Relaxed structures: P42/mnm GeO2(110) on F-43m AlAs(110)

4 cells of GeO2(110) on 3 of AlAs(110), with [001] along [001]; the film is strained by −1.5% and −3.4% in the plane and +0.6% along its normal. The learned potential PET-MAD placed the film on the substrate, for up to three pairs of terminations. DFT then relaxed up to 6 Å on each side of the interface, with the rest of the substrate held and the rest of the film rigid, and the same atoms of each slab alone.

The strained slab of P42/mnm GeO2(110) alone (48 Ge and 96 O atoms), relaxed in r2SCAN+rVV10:
144
Lattice="0 5.6672 0 -12.0219 0 0 0 0 32" pbc="T T F"
O -7.017 0.853 6.878
O -1.007 0.855 6.876
O -7.017 3.688 6.874
O -1.008 3.688 6.877
O -11.149 2.273 8.027
O -8.896 2.272 8.025
Ge -7.017 2.272 7.952
O -5.138 2.27 8.028
O -2.885 2.271 8.024
Ge -1.006 2.271 7.954
O -11.15 5.106 8.026
O -8.896 5.107 8.024
Ge -7.016 5.103 7.953
O -5.138 5.104 8.026
O -2.886 5.104 8.024
Ge -1.007 5.105 7.953
Ge -10.023 0.856 8.329
Ge -4.011 0.854 8.329
Ge -10.022 3.689 8.329
Ge -4.012 3.687 8.329
O -7.018 0.854 9.351
O -1.008 0.854 9.355
O -7.018 3.687 9.355
O -1.008 3.688 9.354
O -10.022 0.854 10.112
O -4.012 0.857 10.112
O -10.02 3.689 10.112
O -4.013 3.686 10.113
Ge -7.016 0.852 11.22
Ge -1.006 0.855 11.22
Ge -7.016 3.687 11.221
Ge -1.006 3.69 11.22
O -11.843 2.272 11.297
O -8.2 2.269 11.305
O -5.832 2.269 11.3
O -2.19 2.272 11.302
O -11.842 5.106 11.299
O -8.201 5.103 11.301
O -5.832 5.103 11.3
O -2.191 5.106 11.303
Ge -10.022 2.271 11.363
Ge -4.011 2.271 11.364
Ge -10.022 5.105 11.363
Ge -4.011 5.105 11.363
O -10.022 0.854 12.529
O -4.011 0.854 12.529
O -10.022 3.688 12.529
O -4.011 3.688 12.529
O -7.015 0.854 13.209
O -1.004 0.854 13.209
O -7.015 3.688 13.209
O -1.004 3.688 13.209
Ge -10.021 0.854 14.435
Ge -4.01 0.854 14.435
O -11.194 2.268 14.435
O -8.849 2.276 14.432
Ge -7.016 2.271 14.435
O -5.183 2.268 14.435
O -2.838 2.276 14.432
Ge -1.005 2.271 14.435
Ge -10.021 3.688 14.435
Ge -4.01 3.688 14.435
O -11.194 5.101 14.435
O -8.849 5.109 14.432
Ge -7.016 5.105 14.435
O -5.183 5.101 14.435
O -2.838 5.109 14.432
Ge -1.005 5.105 14.435
O -7.017 0.854 15.66
O -1.006 0.854 15.66
O -7.017 3.688 15.66
O -1.006 3.688 15.66
O -10.02 0.854 16.34
O -4.009 0.854 16.34
O -10.02 3.688 16.34
O -4.009 3.688 16.34
Ge -7.016 0.854 17.566
Ge -1.005 0.854 17.566
O -11.854 2.276 17.563
Ge -10.021 2.271 17.566
O -8.188 2.268 17.566
O -5.843 2.276 17.563
Ge -4.01 2.271 17.566
O -2.177 2.268 17.566
Ge -7.016 3.688 17.566
Ge -1.005 3.688 17.566
O -11.854 5.109 17.563
Ge -10.021 5.105 17.566
O -8.188 5.101 17.566
O -5.843 5.109 17.563
Ge -4.01 5.105 17.566
O -2.177 5.101 17.566
O -10.022 0.854 18.791
O -4.011 0.854 18.791
O -10.022 3.688 18.791
O -4.011 3.688 18.791
O -7.015 0.854 19.471
O -1.004 0.854 19.471
O -7.015 3.688 19.471
O -1.004 3.688 19.471
Ge -7.015 2.271 20.635
Ge -1.004 2.271 20.635
Ge -7.015 5.105 20.635
Ge -1.004 5.105 20.635
O -11.206 2.271 20.703
O -8.836 2.271 20.699
O -5.195 2.271 20.703
O -2.825 2.271 20.699
O -11.206 5.105 20.703
O -8.836 5.105 20.699
O -5.195 5.105 20.703
O -2.825 5.105 20.699
Ge -10.021 0.854 20.769
Ge -4.01 0.854 20.769
Ge -10.021 3.688 20.769
Ge -4.01 3.688 20.769
O -7.016 0.854 21.888
O -1.005 0.854 21.888
O -7.016 3.688 21.888
O -1.005 3.688 21.888
O -10.018 0.854 22.643
O -4.007 0.854 22.643
O -10.018 3.688 22.643
O -4.007 3.688 22.643
Ge -7.015 0.855 23.671
Ge -1.004 0.855 23.671
Ge -7.015 3.688 23.671
Ge -1.004 3.688 23.671
O -11.904 2.273 23.987
Ge -10.02 2.272 24.029
O -8.136 2.273 23.992
O -5.893 2.273 23.987
Ge -4.009 2.272 24.029
O -2.125 2.273 23.992
O -11.904 5.106 23.987
Ge -10.02 5.106 24.029
O -8.136 5.106 23.992
O -5.893 5.106 23.987
Ge -4.009 5.106 24.029
O -2.125 5.106 23.992
O -10.023 0.856 25.114
O -4.012 0.856 25.114
O -10.023 3.689 25.114
O -4.012 3.689 25.114
